Relaxed surfaces of La2AsLiO6 (R-3)

Miller indices refer to the conventional cell with roughly a = 5.5 Å, c = 13.2 Å. A slab's termination, or an adsorbate's site, needn't be the most stable one. Unless it was free, the lattice is the bulk crystal's, which may come from another functional.

A (0001) slab (6 As, 12 La, 6 Li and 36 O atoms), relaxed in r2SCAN:
60
Lattice="5.4735 0 0 0 9.4803 0 0 0 28.8391" pbc="T T F"
Li 0.021 0.017 8.204
O 1.642 0.483 8.911
O 4.263 1.148 8.934
O 2.404 3.071 8.99
O 4.28 5.349 9.048
O 1.427 5.809 9.032
O 5.158 7.868 8.983
La 0.01 3.268 9.121
La 2.734 7.79 9.157
As 2.75 1.567 9.878
As 5.464 6.336 9.957
O 3.028 0.093 10.997
O 1.318 2.048 11.03
O 3.89 2.539 11.037
La 2.739 4.715 11.075
O 0.258 4.845 11.098
O 4.064 6.859 11.085
O 1.141 7.312 11.069
La 5.472 0.018 11.164
Li 5.469 3.164 12.274
Li 2.739 7.894 12.294
La 2.736 1.597 13.28
La 5.472 6.304 13.294
O 5.199 1.483 13.377
O 1.582 3.76 13.38
O 4.142 4.224 13.368
O 2.464 6.215 13.368
O 4.336 8.514 13.364
O 1.423 8.992 13.366
As 0 0 14.42
As 2.737 4.74 14.42
O 4.051 0.488 15.473
O 1.137 0.967 15.475
La 0.001 3.176 15.545
O 3.01 3.265 15.471
O 1.331 5.256 15.471
O 3.892 5.72 15.459
O 0.275 7.998 15.462
La 2.737 7.883 15.559
Li 2.734 1.587 16.545
Li 0.004 6.316 16.565
O 5.216 4.635 17.741
La 0.002 9.463 17.675
O 4.332 2.168 17.77
O 1.41 2.622 17.754
La 2.735 4.765 17.764
O 1.583 6.941 17.802
O 4.156 7.432 17.81
O 2.445 9.387 17.843
As 0.009 3.144 18.882
As 2.723 7.913 18.961
La 2.74 1.69 19.682
La 5.463 6.213 19.718
O 4.047 3.671 19.808
O 1.194 4.131 19.791
O 3.07 6.409 19.849
O 0.315 1.612 19.856
O 1.21 8.332 19.905
O 3.832 8.998 19.928
Li 5.453 9.464 20.635

A (0001) slab (3 As, 6 La, 3 Li and 18 O atoms), relaxed in r2SCAN with the first 10 atoms held:
30
Lattice="5.4735 0 0 -2.7367 4.7402 0 0 0 27.7383" pbc="T T F"
Li 0 3.16 12.22
La 2.737 1.58 13.32
O -0.269 1.477 13.369
O 1.592 3.769 13.369
O -1.323 4.234 13.369
As 0 0 14.42
O 4.06 0.506 15.47
O 1.145 0.971 15.47
La 0 3.16 15.519
O 3.006 3.263 15.47
Li 0 0 8.212
O 1.594 0.552 8.862
O 4.198 1.104 8.862
O 2.418 3.084 8.862
La 0 3.16 9.134
As 2.737 1.58 9.841
O 2.997 0.098 10.949
O 1.324 2.096 10.949
O 3.89 2.546 10.949
La 0 0 11.285
Li 2.737 1.58 16.684
O -1.127 2.172 17.698
O 1.419 2.678 17.698
O -0.292 4.63 17.698
La 0 0 17.874
As 0 3.16 18.856
La 2.737 1.58 19.769
O 0.355 1.657 19.771
O -1.479 3.604 19.771
O 1.124 4.219 19.771

A (10-11) slab (6 As, 12 La, 6 Li and 36 O atoms), relaxed in r2SCAN with the first 22 atoms held:
60
Lattice="5.4735 0 0 0 9.3496 0 0 0 29.0236" pbc="T T F"
Li 2.737 4.609 12.281
Li 0 9.284 12.281
O 3.882 0.81 13.242
O 1.145 5.485 13.242
La 0 3.039 13.396
La 2.737 7.714 13.396
O 2.468 2.958 13.477
O 5.205 7.633 13.477
O 1.323 0.653 13.681
O 4.06 5.328 13.681
As 2.737 1.471 14.512
As 0 6.145 14.512
O 4.15 2.288 15.343
O 1.414 6.963 15.343
O 0.269 4.657 15.547
O 3.006 9.332 15.547
La 2.737 4.577 15.627
La 0 9.252 15.627
O 1.592 2.131 15.781
O 4.329 6.806 15.781
Li 0 3.007 16.742
Li 2.737 7.682 16.742
Li 0.005 6.179 8.22
O 4.185 7.262 8.851
O 1.362 2.496 8.979
O 5.159 4.585 9.038
O 1.563 6.674 9.039
La 0.028 0.047 9.126
O 2.395 9.217 9.057
O 4.218 2.124 9.156
La 2.755 4.479 9.17
As 2.786 7.712 9.924
As 0.021 3.063 10.009
O 1.27 3.986 11.019
O 3.076 6.231 11.025
O 4.033 8.63 10.971
La 2.753 1.457 11.118
O 0.291 1.573 11.136
O 4.183 3.634 11.217
La 0.028 6.198 11.177
O 1.451 8.233 11.188
La 2.709 1.417 17.847
O 4.027 3.981 17.806
O 1.286 8.732 17.835
O 2.446 6.043 17.888
La 5.457 6.159 17.905
O 5.134 1.385 17.999
O 1.466 3.63 18.004
O 4.177 8.335 18.052
As 2.716 4.553 19.015
As 5.424 9.254 19.1
La 5.456 3.136 19.853
O 3.992 5.492 19.867
La 2.709 7.568 19.898
O 1.173 0.942 19.985
O 3.052 3.031 19.985
O 1.375 5.12 20.045
O 0.341 7.748 19.967
O 4.025 0.354 20.172
Li 2.732 1.437 20.803
